Relaxed surfaces of RhSiTe (P21/c)

Miller indices refer to the conventional cell with roughly a = 6.3 Å, b = 6.2 Å, c = 6.3 Å, beta = 115.0°. A slab's termination, or an adsorbate's site, needn't be the most stable one. Unless it was free, the lattice is the bulk crystal's, which may come from another functional.

A (100) slab (8 Rh, 8 Si and 8 Te atoms), relaxed in r2SCAN+rVV10:
24
Lattice="6.2696 0 0 0 6.3359 0 0 0 24.0186" pbc="T T F"
Te 3.741 1.76 7.015
Te 5.664 4.928 7.015
Rh 0.061 0.963 7.966
Rh 3.074 4.131 7.966
Si 2.222 0.068 8.313
Si 0.912 3.236 8.313
Si 5.343 0.343 9.926
Si 4.061 3.511 9.926
Rh 6.178 2.54 10.347
Rh 3.227 5.708 10.347
Te 2.382 1.805 11.079
Te 0.753 4.973 11.079
Te 5.516 2.33 12.94
Te 3.888 5.498 12.94
Rh 3.043 1.595 13.671
Rh 0.092 4.763 13.671
Si 0.926 0.624 14.092
Si 2.208 3.792 14.092
Si 4.047 0.899 15.706
Si 5.357 4.067 15.706
Rh 6.209 0.004 16.053
Rh 3.195 3.172 16.053
Te 0.606 2.375 17.003
Te 2.529 5.542 17.003

A (100) slab with CO added as an adsorbate (1 C, 1 O, 8 Rh, 8 Si and 8 Te atoms), relaxed in r2SCAN+rVV10 with the first 12 atoms held:
26
Lattice="6.2696 0 0 0 6.3359 0 0 0 24.0186" pbc="T T F"
Te 3.741 1.76 5.765
Te 5.664 4.928 5.765
Rh 0.061 0.963 6.716
Rh 3.074 4.131 6.716
Si 2.222 0.068 7.063
Si 0.912 3.236 7.063
Si 5.343 0.343 8.676
Si 4.061 3.511 8.676
Rh 6.178 2.54 9.097
Rh 3.227 5.708 9.097
Te 2.382 1.805 9.829
Te 0.753 4.973 9.829
Te 5.526 2.297 11.692
Te 3.882 5.469 11.687
Rh 3.043 1.557 12.412
Rh 0.08 4.745 12.417
Si 2.191 3.761 12.824
Si 0.93 0.602 12.861
Si 5.343 3.958 14.43
Si 3.971 0.817 14.461
Rh 3.163 3.093 14.779
Rh 6.144 6.18 14.918
Te 0.685 2.324 15.665
Te 2.435 5.451 15.678
C 5.647 5.816 16.724
O 5.452 5.653 17.837

A (100) slab (8 Rh, 8 Si and 8 Te atoms), relaxed in HSE06+D4 with the first 12 atoms held:
24
Lattice="6.2696 0 0 0 6.3359 0 0 0 24.0186" pbc="T T F"
Te 3.741 1.76 5.765
Te 5.664 4.928 5.765
Rh 0.061 0.963 6.716
Rh 3.074 4.131 6.716
Si 2.222 0.068 7.063
Si 0.912 3.236 7.063
Si 5.343 0.343 8.676
Si 4.061 3.511 8.676
Rh 6.178 2.54 9.097
Rh 3.227 5.708 9.097
Te 2.382 1.805 9.829
Te 0.753 4.973 9.829
Te 5.518 2.308 11.648
Te 3.886 5.476 11.648
Rh 3.052 1.573 12.341
Rh 0.083 4.741 12.341
Si 0.932 0.599 12.761
Si 2.203 3.767 12.761
Si 4.057 0.847 14.339
Si 5.347 4.015 14.339
Rh 3.194 3.116 14.701
Rh 6.21 6.284 14.701
Te 0.641 2.327 15.539
Te 2.494 5.495 15.539

A (100) slab with CO added as an adsorbate (1 C, 1 O, 8 Rh, 8 Si and 8 Te atoms), relaxed in HSE06+D4 with the first 12 atoms held:
26
Lattice="6.2696 0 0 0 6.3359 0 0 0 24.0186" pbc="T T F"
Te 3.741 1.76 5.765
Te 5.664 4.928 5.765
Rh 0.061 0.963 6.716
Rh 3.074 4.131 6.716
Si 2.222 0.068 7.063
Si 0.912 3.236 7.063
Si 5.343 0.343 8.676
Si 4.061 3.511 8.676
Rh 6.178 2.54 9.097
Rh 3.227 5.708 9.097
Te 2.382 1.805 9.829
Te 0.753 4.973 9.829
Te 5.522 2.276 11.649
Te 3.883 5.445 11.647
Rh 3.05 1.532 12.335
Rh 0.073 4.716 12.34
Si 2.185 3.73 12.744
Si 0.933 0.575 12.774
Si 3.985 0.758 14.347
Si 5.332 3.912 14.321
Rh 3.164 3.036 14.683
Rh 6.151 6.125 14.81
Te 0.698 2.265 15.472
Te 2.421 5.396 15.502
C 5.634 5.769 16.604
O 5.423 5.613 17.707
